Relaxed structures: amorphous SiO2/HfO2 with an oxide layer of 50% Sr and 50% Tb

Each slab has the added oxide between SiO2 below and HfO2 above. Learned potentials melted, quenched and relaxed it. DFT then relaxed only its middle, for up to 12 steps.

A slab (Hf24O106Si24Sr4Tb4), relaxed in r2SCAN:
162
Lattice="10.5 0 0 0 10.5 0 0 0 29" pbc="T T F"
O 5.676 0.878 5.089
O 5.989 3.707 5.221
O 4.788 8.552 5.305
O 7.83 5.786 5.497
O 5.156 6.067 5.851
O -0.001 6.681 5.944
Si 5.198 10.013 5.908
Si 5.959 2.256 5.971
Si 6.423 5.077 5.997
O 2.629 6.923 5.983
Si 4.192 7.309 6.211
O 8.448 8.192 6.344
O 2.158 2.069 6.365
O 1.403 4.589 6.361
Si 8.938 6.659 6.351
O 8.978 0.225 6.579
O 7.445 2.252 6.594
O 3.774 10.405 6.577
Si 1.363 6.176 6.684
O 10.113 2.678 6.887
O 6.44 9.789 6.929
Si 1.163 3.161 7.047
O 4.737 2.256 7.071
Si 8.029 9.513 7.137
Si 3.377 1.341 7.161
Si 8.837 1.728 7.192
O 6.666 4.734 7.591
O 4.245 7.67 7.809
O 8.926 6.031 7.862
O 1.363 6.406 8.312
O 6.693 7.176 8.432
Si 7.486 5.762 8.545
O 1.645 3.34 8.603
O 2.813 1.052 8.658
O 8.263 9.516 8.747
O 8.643 1.626 8.799
Si 5.213 7.354 9.049
Si 8.008 0.42 9.606
Si 2.095 2.129 9.6
Si 0.896 6.255 9.871
O 5.224 8.725 9.924
O 6.462 0.563 9.951
O 4.748 6.147 9.98
O 7.605 5.221 10.077
O 0.843 1.355 10.275
O 0.223 4.825 10.307
O 10.389 7.405 10.335
O 3.2 2.571 10.646
O 2.248 6.314 10.808
O 9.004 0.254 10.9
Si 5.599 9.986 10.874
Si 3.79 6.151 11.309
Tb 8.762 8.419 11.284
O 4.243 0.199 11.399
Si 10.187 1.333 11.385
O 9.53 2.788 11.494
Si 7.586 5.423 11.717
Si 10.309 4.205 11.756
Si 3.826 1.707 11.895
O 4.089 4.751 12.023
O 7.281 6.967 12.023
O 6.63 9.497 12.013
O 5.232 2.409 12.304
O 9.094 5.164 12.344
O 3.989 7.336 12.375
O 6.646 4.473 12.622
O 0.176 0.81 12.803
O 1.009 4.079 12.782
Si 5.139 3.899 12.945
O 10.024 8.754 12.938
O 2.766 1.84 13.062
Sr 1.496 7.091 13.303
Tb 5.67 8.038 13.555
Si 0.187 9.989 13.751
O 1.707 9.528 14.157
Hf 2.24 3.36 14.378
O 4.408 3.835 14.386
O 2.397 5.4 14.733
O 6.015 6.288 14.672
O 4.714 9.684 14.805
Sr 8.176 5.129 15.12
O 9.883 10.311 15.094
O 0.08 6.854 15.228
O 6.91 2.779 15.401
O 0.579 3.733 15.562
Hf 2.976 10.145 15.58
O 2.641 1.579 15.666
Sr 6.77 0.276 15.78
Tb 4.344 5.685 15.892
O 7.462 8.12 16.189
O 3.009 7.507 16.288
Hf 1.073 5.554 16.402
Tb 9.584 8.46 16.41
Sr 10.405 1.717 16.672
Si 6.611 3.053 16.948
O 2.829 4.462 17.089
O 9.538 5.55 17.235
O 5.811 4.456 17.322
O 8.669 10.407 17.361
O 8.145 3.053 17.548
O 2.13 9.741 17.478
O 5.531 1.951 17.597
O 5.529 9.668 17.71
Hf 3.518 2.866 18.105
Hf 6.764 8.055 18.066
O 1.785 2.016 18.226
Hf 2.84 7.87 18.233
O 1.142 6.742 18.275
O 4.83 6.917 18.319
O 8.991 8.104 18.501
O 7.377 6.312 19.003
Hf 9.515 6.116 19.059
O 10.126 1.325 19.194
Hf 1.887 0.324 19.335
Hf 5.595 0.399 19.29
Hf 5.641 5.241 19.322
Hf 8.945 10.119 19.284
Hf 8.748 2.771 19.421
O 7.407 1.216 19.535
O 3.787 1.263 19.457
O 3.972 4.073 19.64
O 10.162 4.235 19.676
O 3.387 9.21 19.727
O 7.014 9.233 19.779
O 0.336 9.442 19.811
O 7.07 3.922 19.878
O 1.892 0.137 21.441
O 5.392 0.141 21.442
O 8.884 0.142 21.442
O 1.893 5.387 21.44
O 5.391 5.39 21.44
O 8.884 5.391 21.441
O 1.897 2.861 21.632
O 5.397 2.864 21.638
O 8.896 2.866 21.638
O 1.897 8.112 21.634
O 5.397 8.115 21.638
O 8.895 8.116 21.638
Hf 0.146 3.978 21.925
Hf 3.646 3.979 21.925
Hf 7.145 3.981 21.927
Hf 0.147 9.228 21.925
Hf 3.648 9.229 21.926
Hf 7.145 9.232 21.929
Hf 1.897 1.392 23.025
Hf 5.396 1.393 23.028
Hf 8.895 1.395 23.027
Hf 1.897 6.641 23.023
Hf 5.397 6.642 23.027
Hf 8.895 6.645 23.026
O 0.143 0.099 23.395
O 3.647 0.099 23.397
O 7.142 0.102 23.402
O 0.143 5.349 23.393
O 3.646 5.348 23.396
O 7.141 5.351 23.4
O 0.149 2.54 23.451
O 3.644 2.54 23.452
O 7.147 2.544 23.453
O 0.149 7.79 23.451
O 3.646 7.79 23.452
O 7.148 7.793 23.454

A slab (Hf24O106Si24Sr4Tb4), relaxed in r2SCAN:
162
Lattice="10.5 0 0 0 10.5 0 0 0 29" pbc="T T F"
O 1.223 1.496 5.401
O 0.797 4.043 5.394
O 8.543 4.627 5.37
O 10.306 6.548 5.392
O 5.775 4.204 5.631
O 3.434 2.932 5.686
O 0.224 9.252 5.73
Si 10.056 5 5.875
Si 1.808 2.898 6.01
Si 1.114 0.074 6.183
Si 7.151 4.893 6.194
O 6.842 6.506 6.226
O 2.092 7.518 6.222
O 2.669 10.062 6.236
Si 0.482 7.724 6.274
O 4.549 8.046 6.532
Si 4.738 3.371 6.588
Si 3.081 8.616 6.87
Si 5.918 7.465 7.163
O 5.706 2.26 7.359
O 10.038 4.964 7.506
O 0.391 0.531 7.551
O 1.788 3.089 7.648
O 7.397 4.171 7.641
O 6.677 8.809 7.645
O 8.363 1.619 7.736
O 4.088 4.281 7.785
O 0.072 7.45 7.85
Si 7.131 2.637 8.126
Si 9.507 0.617 8.358
O 2.691 8.867 8.435
Si 2.647 4.184 8.52
O 1.87 5.605 8.51
Si 0.286 5.98 8.53
O 5.611 6.534 8.456
O 8.942 9.605 8.463
Si 7.537 9.067 8.991
O 7.482 2.745 9.749
O 6.816 10.326 9.787
O 4.135 0.028 9.872
O 9.705 1.163 9.87
Si 3.393 9.1 9.865
O 2.953 3.673 9.99
O 10.188 6.024 10.011
Si 5.809 6.952 10.006
O 7.242 7.781 9.96
O 4.46 7.944 10.236
Sr 1.744 1.568 10.458
O 9.974 3.473 10.563
Si 5.558 0.275 10.736
Si 8.789 2.315 10.692
O 5.552 5.77 11.016
O 2.222 9.101 10.996
O 5.505 1.778 11.133
Si 10.185 4.939 11.217
Tb 4.922 3.732 11.667
O 1.215 4.94 11.805
O 5.517 9.78 12.031
Sr 3.068 6.879 12.075
O 8.534 2.012 12.228
O 0.685 0.378 12.341
O 2.873 2.581 12.33
O 9.046 5.189 12.29
Si 1.67 9.683 12.545
Si 2.173 3.962 12.742
O 8.31 7.761 12.831
O 3.429 4.872 13.129
O 3.097 10.259 13.155
O 1.248 8.299 13.282
Si 8.553 6.334 13.423
Si 4.598 9.643 13.413
O 5.76 3.38 13.71
O 4.49 8.052 13.68
O 1.143 3.547 13.942
O 7.139 5.685 13.971
Sr 7.661 9.617 14.005
Tb 9.323 2.453 14.349
O 5.296 0.062 14.508
O 9.742 6.214 14.534
Sr 3.918 2.006 14.718
Si 6.556 4.369 14.71
Hf 0.616 7.603 15.136
O 1.711 5.856 15.322
Si 1.259 4.303 15.422
O 9.444 8.703 15.441
O 7.77 3.596 15.474
O 9.102 0.749 15.578
Tb 4.42 7.22 15.727
O 2.48 8.586 15.742
O 5.48 4.919 15.841
O 10.368 3.696 15.954
O 2.457 3.565 16.245
O 6.167 8.508 16.214
Hf 9.406 9.832 16.997
O 0.565 8.08 17.274
O 3.957 0.374 17.534
Tb 9.038 4.327 17.54
O 0.672 0.23 17.562
Hf 2.241 9.288 17.597
O 7.564 0.05 17.747
O 3.954 5.808 17.691
O 7.392 5.871 17.657
O 4.055 8.336 17.72
Hf 5.697 9.607 17.728
Hf 5.769 4.619 17.866
O 0.643 5.346 17.913
Hf 2.466 4.377 18.141
O 7.05 3.157 18.314
O 4.313 3.269 18.37
O 9.492 2.546 18.729
O 9.106 8.154 18.772
O 2.001 2.717 19.143
Hf 0.358 6.964 19.077
Hf 3.853 1.515 19.204
Hf 7.702 1.477 19.196
Hf 0.501 1.362 19.259
Hf 7.588 7.001 19.28
Hf 3.999 7.058 19.31
O 2.136 8.052 19.27
O 5.96 8.259 19.259
O 5.738 0.655 19.6
O 2.3 0.238 19.707
O 5.702 5.642 19.694
O 9.225 5.688 19.718
O 9.312 0.277 19.779
O 2.45 5.594 19.786
O 0.52 1.539 21.368
O 4.027 1.536 21.362
O 7.532 1.536 21.363
O 0.53 6.792 21.376
O 4.036 6.791 21.368
O 7.531 6.789 21.372
O 0.528 4.265 21.566
O 4.031 4.263 21.553
O 7.53 4.261 21.562
O 0.526 9.511 21.568
O 4.027 9.511 21.561
O 7.53 9.508 21.564
Hf 5.779 0.124 21.845
Hf 2.277 0.128 21.851
Hf 9.276 0.128 21.852
Hf 2.281 5.381 21.852
Hf 5.781 5.38 21.85
Hf 9.278 5.381 21.858
Hf 4.029 2.793 22.944
Hf 7.527 2.788 22.949
Hf 0.527 2.793 22.952
Hf 0.528 8.044 22.962
Hf 4.029 8.042 22.955
Hf 7.528 8.041 22.958
O 2.276 1.501 23.319
O 5.779 1.497 23.314
O 9.274 1.498 23.325
O 2.287 6.75 23.327
O 5.78 6.747 23.328
O 9.277 6.748 23.334
O 2.282 3.941 23.374
O 5.776 3.939 23.375
O 9.276 3.94 23.382
O 2.278 9.193 23.382
O 5.778 9.19 23.378
O 9.276 9.192 23.386

A slab (Hf24O106Si24Sr4Tb4), relaxed in r2SCAN:
162
Lattice="10.5 0 0 0 10.5 0 0 0 29" pbc="T T F"
O 4.267 8.167 5.114
O 4.216 2.88 5.242
O 5.078 5.465 5.168
O 3.462 0.288 5.357
O 1.594 2.156 5.636
O 9.48 2.924 5.554
O 6.843 3.628 5.607
Si 5.203 6.975 5.793
O 1.657 8.867 5.753
Si 3.172 1.799 5.913
Si 5.261 3.991 5.868
O 6.788 7.422 5.896
Si 3.259 9.254 5.864
O 10.28 0.239 5.989
O 8.656 5.58 6.077
O 9.494 8.159 6.125
Si 0.085 1.847 6.186
Si 8.335 3.964 6.181
Si 0.212 9.227 6.477
Si 8.275 7.118 6.557
O 4.516 6.729 7.233
O 3.715 9.208 7.435
O 3.427 1.845 7.524
O 4.916 3.97 7.48
O 0.013 2.103 7.787
O 8.313 3.641 7.762
O 0.502 9.185 8.095
O 8.092 7.309 8.178
Si 3.869 7.798 8.233
Si 4.4 2.756 8.453
Si 9.313 2.744 8.655
O 2.362 7.375 8.661
O 5.733 1.923 8.848
O 8.319 1.57 9.236
Si 1.107 8.262 9.272
Tb 6.431 4.663 9.476
O 4.839 7.612 9.501
O 10.409 7.236 9.647
O 4.02 3.621 9.739
Si 8.793 7.039 9.749
O 10.148 3.394 9.855
Si 6.868 1.686 9.987
O 8.278 5.559 9.961
O 1.571 9.296 10.406
O 6.415 0.33 10.727
O 3.711 0.268 10.803
O 6.798 3.061 10.802
O 1.251 1.454 10.919
Si 4.771 7.275 11.097
O 8.368 7.964 11.086
Si 0.222 2.685 11.207
O 5.869 5.974 11.241
Si 2.102 0.066 11.323
Si 5.095 10.287 11.496
O 5.278 8.677 11.704
O 3.437 6.801 11.77
O 0.978 3.929 11.973
Sr 3.438 4.426 11.972
O 9.425 2.281 12.087
O 7.946 4.517 12.647
Si 6.63 5.444 12.72
Si 8.22 8.072 12.737
O 2.116 10.245 12.846
O 5.18 0.226 13.059
O 7.191 6.879 13.234
Si 8.681 3.181 13.256
O 7.545 9.482 13.264
O 5.433 4.768 13.498
Si 0.796 4.402 13.575
O 0.693 5.994 13.694
O 9.52 7.884 13.659
Sr 3.172 8.419 13.945
O 9.939 3.745 14.13
Si 6.15 9.823 14.106
O 7.761 2.29 14.171
O 2.12 3.838 14.263
Sr 5.307 2.48 14.523
O 5.55 8.492 14.745
Si 0.001 7.081 14.762
O 1.255 7.962 15.225
O 6.249 0.398 15.292
Tb 8.542 0.721 15.731
Sr 7.209 6.953 15.915
O 9.653 6.419 15.97
O 3.895 2.737 16.236
O 3.598 9.615 16.188
O 10.008 9.75 16.303
Tb 1.71 3.088 16.393
O 10.133 2.091 16.525
O 7.452 9.309 16.734
Tb 1.61 9.315 16.958
Hf 5.385 9.537 17.028
O 5.485 7.424 17.614
O 2.385 1.372 17.826
O 5.417 0.913 17.867
O 0.334 4.255 17.924
O 8.162 0.944 17.987
O 2.888 4.331 18.038
O 5.468 4.332 17.993
O 2.756 7.384 17.971
O 8.288 4.246 18.099
O 8.155 7.392 18.136
Hf 9.093 9.328 18.068
Hf 4.25 2.553 18.191
Hf 9.501 2.551 18.379
Hf 9.584 5.931 18.375
Hf 4.244 5.976 18.401
O 0.149 7.945 18.371
O 0.101 0.09 18.765
O 5.751 9.419 19.236
Hf 6.766 0.784 19.525
Hf 1.657 0.861 19.632
Hf 1.61 4.219 19.628
Hf 6.843 4.235 19.591
Hf 1.704 7.581 19.634
Hf 6.778 7.71 19.589
O 0.424 2.548 19.819
O 5.702 2.509 19.776
O 0.446 5.905 19.863
O 5.652 6.034 19.878
O 2.494 9.478 19.931
O 8.173 9.449 20.003
O 3.012 2.546 20.052
O 8.183 2.482 20.067
O 3.001 5.949 20.098
O 8.255 5.893 20.081
O 1.778 0.73 21.727
O 7.028 0.727 21.728
O 1.778 4.228 21.729
O 7.026 4.229 21.729
O 1.778 7.729 21.727
O 7.028 7.725 21.727
O 4.306 0.73 21.928
O 9.558 0.726 21.927
O 4.306 4.232 21.928
O 9.556 4.224 21.928
O 4.307 7.73 21.926
O 9.556 7.727 21.925
Hf 3.195 2.48 22.212
Hf 8.445 2.475 22.213
Hf 3.195 5.981 22.213
Hf 8.445 5.976 22.212
Hf 3.195 9.479 22.212
Hf 8.446 9.477 22.212
Hf 0.534 0.725 23.315
Hf 5.781 0.728 23.315
Hf 0.532 4.224 23.315
Hf 5.78 4.229 23.316
Hf 0.531 7.725 23.314
Hf 5.783 7.728 23.314
O 1.829 2.477 23.685
O 4.635 2.481 23.74
O 7.076 2.477 23.684
O 9.888 2.474 23.74
O 1.829 5.979 23.686
O 4.638 5.982 23.739
O 7.08 5.98 23.687
O 9.889 5.976 23.737
O 1.829 9.477 23.685
O 4.637 9.478 23.739
O 7.078 9.48 23.684
O 9.888 9.475 23.739

A slab (Hf24O106Si24Sr4Tb4), relaxed in r2SCAN:
162
Lattice="10.5 0 0 0 10.5 0 0 0 29" pbc="T T F"
O 6.141 0.869 5.157
O 5.346 5.989 5.335
O 4.824 8.987 5.277
O 8.602 1.873 5.443
O 6.362 3.542 5.383
O 3.577 0.885 5.777
Si 7.016 2.098 5.783
Si 4.957 0.007 5.885
O 0.947 1.643 5.917
O 10.083 3.88 5.906
Si 5.143 7.518 5.944
O 1.465 5.712 6.011
O 9.335 6.486 5.967
Si 9.977 2.309 6.252
Si 5.979 4.816 6.313
O 6.708 7.78 6.425
Si 10.425 5.354 6.463
Si 2.174 0.802 6.597
O 1.809 9.721 6.569
Si 7.979 6.825 6.843
O 3.753 7.246 6.808
O 7.331 5.355 7.032
Si 2.366 6.455 7.162
O 6.782 2.084 7.396
O 5.356 10.391 7.482
O 5.014 4.557 7.593
O 1.222 7.476 7.707
O 9.706 1.882 7.799
Si 1.21 9.049 7.917
O 10.347 5.186 8.078
O 2.41 1.189 8.194
O 8.545 7.534 8.163
O 10.334 9.829 8.192
Si 6.513 0.741 8.253
O 2.702 5.34 8.289
O 7.905 10.429 8.272
Si 9.359 0.531 8.633
Si 4.13 4.897 8.91
O 2.025 9.374 9.297
Si 2.296 0.443 9.633
O 4.85 6.147 9.617
O 6.033 1.137 9.692
Si 10.363 4.97 9.679
Si 8.543 7.376 9.775
O 10.152 3.428 10.055
O 3.615 3.907 10.149
O 9.327 0.951 10.202
O 9.178 5.936 10.214
O 6.997 7.517 10.159
O 1.295 1.334 10.504
O 1.254 5.363 10.473
O 3.617 0.318 10.565
O 9.374 8.488 10.637
Si 10.355 2.03 10.826
O 6.671 3.692 10.845
Si 5.62 6.984 10.755
Tb 5.076 2.255 11.149
O 4.727 8.305 11.099
Si 2.525 4.675 11.277
Si 4.114 9.686 11.677
O 6.055 6.027 12.013
O 3.232 5.821 12.088
O 2.046 3.432 12.209
Si 6.529 4.426 12.241
O 5.317 0.184 12.265
Si 9.175 8.822 12.255
O 10.208 2.332 12.417
O 7.646 9.335 12.41
Sr 1.455 7.353 12.673
O 2.986 9.412 12.761
O 10.275 9.82 12.865
O 9.461 7.405 13.016
O 5.354 3.615 13.05
Si 0.725 3.418 13.242
O 7.748 4.442 13.314
Si 6.428 9.975 13.26
O 0.228 4.946 13.367
O 5.57 8.775 13.948
Sr 4.757 6.127 14.113
Hf 8.87 5.822 14.172
O 6.982 0.481 14.366
Tb 10.476 0.62 14.631
O 0.934 2.635 14.61
O 2.667 7.238 14.825
O 7.446 6.905 14.936
Tb 3.453 9.201 14.988
Sr 6.365 2.861 15.379
O 1.777 10.48 15.735
Tb 7.16 8.943 15.771
O 9.432 5.063 15.92
O 4.83 4.715 16.076
O 9.1 10.18 16.103
O 5.112 9.77 16.334
Sr 1.861 5.61 16.541
O 0.098 1.615 17.641
O 6.86 1.59 17.611
O 7.144 4.25 17.566
O 3.808 6.721 17.643
O 7.091 6.899 17.625
Hf 1.881 0.425 17.684
O 3.678 1.586 17.67
Hf 5.453 5.507 17.747
Hf 8.765 5.579 17.725
O 10.453 6.751 17.651
O 7.194 9.622 17.896
Hf 5.287 0.129 18.103
Hf 9.062 0.097 18.096
O 3.203 9.547 18.262
O 0.443 9.613 18.286
O 1.884 3.86 18.718
O 9.173 4.031 18.982
Hf 7.081 2.844 19.099
O 5.138 3.992 19.07
Hf 0.218 2.823 19.246
Hf 3.712 7.873 19.25
Hf 3.542 2.793 19.269
Hf 0.034 7.886 19.259
Hf 7.122 8.11 19.314
O 5.363 9.183 19.512
O 8.804 1.534 19.646
O 8.892 9.171 19.553
O 1.869 1.431 19.713
O 5.436 6.67 19.721
O 8.796 6.663 19.691
O 1.87 7.082 19.739
O 5.369 1.536 19.752
O 0.113 2.652 21.381
O 3.606 2.654 21.379
O 7.114 2.651 21.378
O 0.111 7.901 21.376
O 3.606 7.903 21.376
O 7.114 7.902 21.373
O 0.115 0.125 21.571
O 3.614 0.129 21.57
O 7.115 0.127 21.572
O 0.117 5.373 21.572
O 3.614 5.377 21.571
O 7.116 5.375 21.566
Hf 1.864 1.246 21.864
Hf 5.366 1.244 21.862
Hf 8.866 1.243 21.863
Hf 1.864 6.494 21.862
Hf 5.366 6.493 21.857
Hf 8.867 6.492 21.859
Hf 0.115 3.908 22.965
Hf 3.614 3.911 22.962
Hf 7.117 3.909 22.959
Hf 0.115 9.156 22.961
Hf 3.614 9.16 22.96
Hf 7.115 9.156 22.959
O 1.864 2.618 23.335
O 5.364 2.619 23.33
O 8.865 2.616 23.334
O 1.862 7.868 23.332
O 5.365 7.867 23.325
O 8.864 7.865 23.328
O 1.867 5.061 23.392
O 5.368 5.059 23.386
O 8.864 5.059 23.388
O 1.866 10.309 23.39
O 5.365 10.307 23.389
O 8.866 10.306 23.39

A slab (Hf24O106Si24Sr4Tb4), relaxed in r2SCAN:
162
Lattice="10.5 0 0 0 10.5 0 0 0 29" pbc="T T F"
O 1.266 4.502 5.131
O 0.423 7.21 5.239
O 9.204 5.132 5.308
O 2.024 1.841 5.456
O 6.231 4.824 5.496
O 1.295 9.807 5.524
O 7.524 7.031 5.564
O 6.347 9.361 5.646
Si 0.225 5.643 5.695
O 9.134 9.117 5.679
O 3.734 3.728 5.84
Si 7.704 5.474 5.902
Si 2.143 3.384 5.96
Si 0.193 8.676 5.964
O 3.873 10.435 6.048
Si 7.675 8.526 6.126
Si 2.305 0.413 6.19
Si 4.957 4.532 6.524
Si 5.14 9.681 6.721
O 4.251 5.845 7.163
O 0.579 5.734 7.289
O 1.551 3.405 7.502
O 7.866 5.01 7.451
O 4.654 8.32 7.46
O 0.396 8.59 7.556
O 5.615 3.677 7.741
O 2.048 0.667 7.773
O 7.579 8.41 7.751
O 5.914 10.472 7.923
O 7.849 2.363 8.19
Si 7.139 3.821 8.27
Si 4.088 7.032 8.25
Si 1.022 4.642 8.414
O 2.556 7.418 8.6
Si 7.001 9.549 8.746
Si 1.189 8.236 8.904
O 10.295 1.426 9.017
O 8.273 10.466 9.023
Si 1.235 0.689 9.185
Si 8.697 1.472 9.311
O 10.128 4.744 9.339
O 2.248 4.833 9.443
Sr 3.822 2.868 9.527
O 4.959 6.532 9.5
O 6.803 4.492 9.726
O 1.243 9.639 9.692
O 0.522 7.174 9.904
O 6.644 8.79 10.133
O 2.119 1.494 10.217
O 8.496 6.877 10.176
Si 9.869 6.052 10.357
Si 5.833 5.56 10.496
O 8.177 1.907 10.749
O 4.669 4.65 11.18
Si 7.522 7.792 11.175
Tb 1.998 5.833 11.62
O 6.474 6.544 11.588
O 10.391 5.732 11.824
O 4.472 2.134 12.043
O 10.223 2.752 12.051
Si 8.65 2.614 12.178
O 2.53 3.828 12.247
Tb 1.513 1.779 12.348
Si 4.128 3.636 12.393
O 7.801 3.939 12.419
O 8.164 8.495 12.415
O 8.353 1.494 13.406
O 3.032 6.336 13.446
O 1.028 10.35 13.356
O 4.665 4.232 13.802
Tb 7.053 4.993 14.146
Sr 5.149 1.13 14.303
Sr 9.368 9.647 14.294
O 2.251 1.806 14.442
Si 4.165 5.755 14.42
O 5.517 6.613 14.464
Si 1.915 0.179 14.72
O 3.343 9.932 14.743
O 6.811 2.963 14.948
Si 8.117 2.042 14.987
O 9.423 2.985 15.309
O 7.94 0.665 15.815
O 8.446 5.442 15.757
O 3.752 5.377 15.933
O 0.862 10.484 15.938
Tb 2.676 3.275 16.091
Si 9.567 4.345 16.209
Sr 4.219 8.259 16.153
O 4.269 1.816 16.297
O 0.622 4.776 16.283
O 5.764 9.67 17.647
O 2.19 1.867 17.745
O 5.987 6.973 17.704
O 9.103 4.123 17.758
O 2.622 7.022 17.773
O 9.505 9.544 17.836
O 2.729 9.774 17.843
O 9.599 1.593 17.884
O 6.03 4.462 17.896
Hf 0.747 0.384 18.031
Hf 4.317 0.733 17.976
O 6.196 1.649 18.001
O 2.636 4.443 18.043
O 9.615 6.696 17.959
Hf 7.865 0.532 18.107
Hf 4.357 5.702 18.235
Hf 7.701 5.784 18.166
Hf 0.981 5.852 18.187
Hf 5.994 8.47 19.329
Hf 9.545 2.996 19.449
Hf 6.091 3.111 19.413
Hf 9.56 8.275 19.375
Hf 2.624 8.466 19.401
O 4.213 2.06 19.501
Hf 2.417 3.03 19.486
O 7.731 7.275 19.54
O 0.894 7.274 19.639
O 4.323 7.254 19.596
O 7.863 1.961 19.708
O 0.71 4.52 19.74
O 0.752 1.911 19.761
O 7.779 4.563 19.839
O 0.82 9.756 19.765
O 7.707 9.789 19.752
O 4.374 4.554 19.894
O 4.336 9.808 19.876
O 2.544 3.411 21.511
O 6.048 3.402 21.514
O 9.544 3.406 21.511
O 2.539 8.657 21.51
O 6.045 8.653 21.516
O 9.536 8.656 21.514
O 2.545 0.681 21.712
O 6.045 0.678 21.719
O 9.542 0.681 21.714
O 2.542 5.933 21.696
O 6.041 5.927 21.704
O 9.54 5.931 21.7
Hf 0.791 4.816 21.988
Hf 4.29 4.814 21.994
Hf 7.792 4.812 21.994
Hf 0.791 10.067 22
Hf 4.292 10.067 22.006
Hf 7.793 10.064 22.007
Hf 6.046 2.149 23.101
Hf 2.545 2.153 23.096
Hf 9.546 2.152 23.098
Hf 2.541 7.397 23.09
Hf 6.043 7.394 23.094
Hf 9.54 7.395 23.093
O 0.795 1.001 23.527
O 4.294 1.001 23.533
O 7.796 0.999 23.535
O 0.793 3.442 23.462
O 4.292 3.44 23.466
O 7.796 3.439 23.469
O 0.792 6.246 23.516
O 4.289 6.245 23.52
O 7.791 6.243 23.521
O 0.787 8.686 23.465
O 4.287 8.685 23.468
O 7.79 8.683 23.474

A slab (Hf24O106Si24Sr4Tb4), relaxed in r2SCAN:
162
Lattice="10.5 0 0 0 10.5 0 0 0 29" pbc="T T F"
O 4.432 2.27 5.329
O 1.666 3.479 5.446
O 6.175 0.134 5.614
O 7.003 2.709 5.747
O 9.395 3.806 5.673
O 8.606 9.774 5.998
Si 5.783 1.675 6.056
Si 3.135 2.977 6.062
O 7.207 5.324 6.289
O 6.801 7.912 6.271
O 0.163 8.031 6.321
Si 0.353 3.848 6.397
Si 7.929 3.869 6.4
Si 7.053 9.508 6.441
O 0.58 0.2 6.554
O 3.737 4.37 6.627
Si 10.016 9.482 6.737
O 2.503 6.864 6.774
O 0.433 5.36 7.014
O 2.725 1.775 7.067
Si 6.63 6.561 7.176
Si 0.928 6.899 7.227
Si 3.577 5.791 7.373
O 0.365 2.667 7.544
O 5.041 6.431 7.465
Si 1.262 1.297 7.557
O 5.627 1.62 7.691
O 8.175 3.65 7.986
O 6.676 9.743 8.013
O 9.646 9.429 8.306
O 7.392 6.573 8.621
Si 6.426 0.661 8.748
O 2.892 5.455 8.804
O 0.65 7.372 8.782
O 1.536 0.612 8.986
O 7.923 1.244 9.011
Si 8.032 2.85 9.396
Si 10.185 8.473 9.478
O 6.591 3.263 10.023
O 5.583 0.303 10.057
Si 7.489 7.183 10.134
Si 3.001 4.904 10.329
O 8.954 7.875 10.3
Si 1.902 10.264 10.272
O 6.298 8.242 10.419
O 9.158 3.108 10.542
O 3.012 9.101 10.466
O 0.5 9.418 10.537
O 2.423 3.391 10.554
O 4.611 4.868 10.572
Si 5.994 9.665 11.135
Si 5.525 3.674 11.151
O 2.226 0.916 11.336
O 7.463 6.076 11.297
O 2.256 5.775 11.469
O 4.578 2.424 11.567
Si 2.927 2.346 11.719
O 7.294 10.078 11.973
Si 3.367 8.864 12.079
Si 9.137 2.949 12.207
O 4.813 9.591 12.231
O 7.835 2.013 12.494
O 6.23 4.221 12.515
O 3.836 7.393 12.566
Si 7.444 5.308 12.733
Sr 10.388 10.407 12.705
O 10.428 2.31 12.874
O 8.82 4.415 12.895
Si 2.795 6.167 12.992
O 2.204 9.378 13.034
Si 7.283 0.668 13.255
O 2.675 2.53 13.265
O 3.644 5.116 13.827
O 1.615 6.745 13.945
O 5.937 0.814 14.039
O 8.485 0.019 14.087
O 7.315 6.126 14.094
Sr 4.981 3.011 14.468
Sr 5.654 8.163 14.493
Tb 1.287 2.154 14.902
O 0.579 0.121 15.048
Tb 1.707 8.697 15.157
Tb 8.629 4.869 15.802
Sr 2.2 5.226 15.814
O 3.127 2.915 16.027
O 7.056 3.46 15.968
O 10.496 3.631 15.953
O 3.661 8.121 16.001
Tb 9.055 10.002 16.064
O 10.334 8.128 16.155
O 7.13 8.72 16.204
O 9.034 1.221 17.634
O 5.086 4.19 17.736
O 8.592 6.446 17.658
O 1.75 9.252 17.72
O 1.652 1.52 17.796
O 5.233 1.598 17.785
O 1.817 6.691 17.818
Hf 6.771 3.015 17.902
O 8.703 3.876 17.918
O 1.727 4.046 17.941
O 5.284 7.016 17.931
Hf 3.444 2.872 18.023
Hf 3.446 8.005 17.989
Hf 7.142 7.957 18.005
Hf -0.001 2.879 18.113
Hf 0.138 8.071 18.182
O 8.876 9.08 18.163
O 3.76 9.656 19.118
O 6.742 9.606 19.161
Hf 1.821 0.213 19.286
Hf 8.818 0.227 19.387
Hf 5.312 0.437 19.422
Hf 8.681 5.363 19.417
Hf 5.188 5.515 19.377
O 6.873 4.338 19.517
Hf 1.745 5.401 19.453
O 3.506 4.337 19.639
O 10.465 4.298 19.636
O 0.156 9.606 19.639
O 3.462 1.611 19.805
O 7.101 1.624 19.752
O 10.455 1.62 19.817
O 10.469 6.81 19.795
O 3.458 6.887 19.825
O 7.09 6.84 19.863
O 1.759 0.471 21.497
O 5.26 0.475 21.497
O 8.767 0.471 21.498
O 1.758 5.721 21.498
O 5.257 5.724 21.496
O 8.767 5.723 21.498
O 1.758 2.999 21.693
O 5.255 3.002 21.69
O 8.756 3 21.695
O 1.755 8.249 21.697
O 8.752 8.249 21.696
O 5.255 8.251 21.693
Hf 0.007 1.886 21.981
Hf 3.506 1.888 21.98
Hf 7.005 1.89 21.982
Hf 0.004 7.136 21.984
Hf 3.504 7.139 21.982
Hf 7.003 7.138 21.984
Hf 1.758 4.473 23.082
Hf 5.256 4.474 23.081
Hf 8.759 4.473 23.082
Hf 1.756 9.724 23.083
Hf 5.256 9.724 23.082
Hf 8.756 9.723 23.082
O 0.008 0.517 23.455
O 3.505 0.519 23.453
O 7.008 0.518 23.452
O 0.007 3.327 23.505
O 3.508 3.327 23.507
O 7.004 3.328 23.506
O 0.008 5.768 23.457
O 3.506 5.769 23.455
O 7.007 5.767 23.453
O 0.003 8.576 23.507
O 3.506 8.579 23.508
O 7.002 8.577 23.51
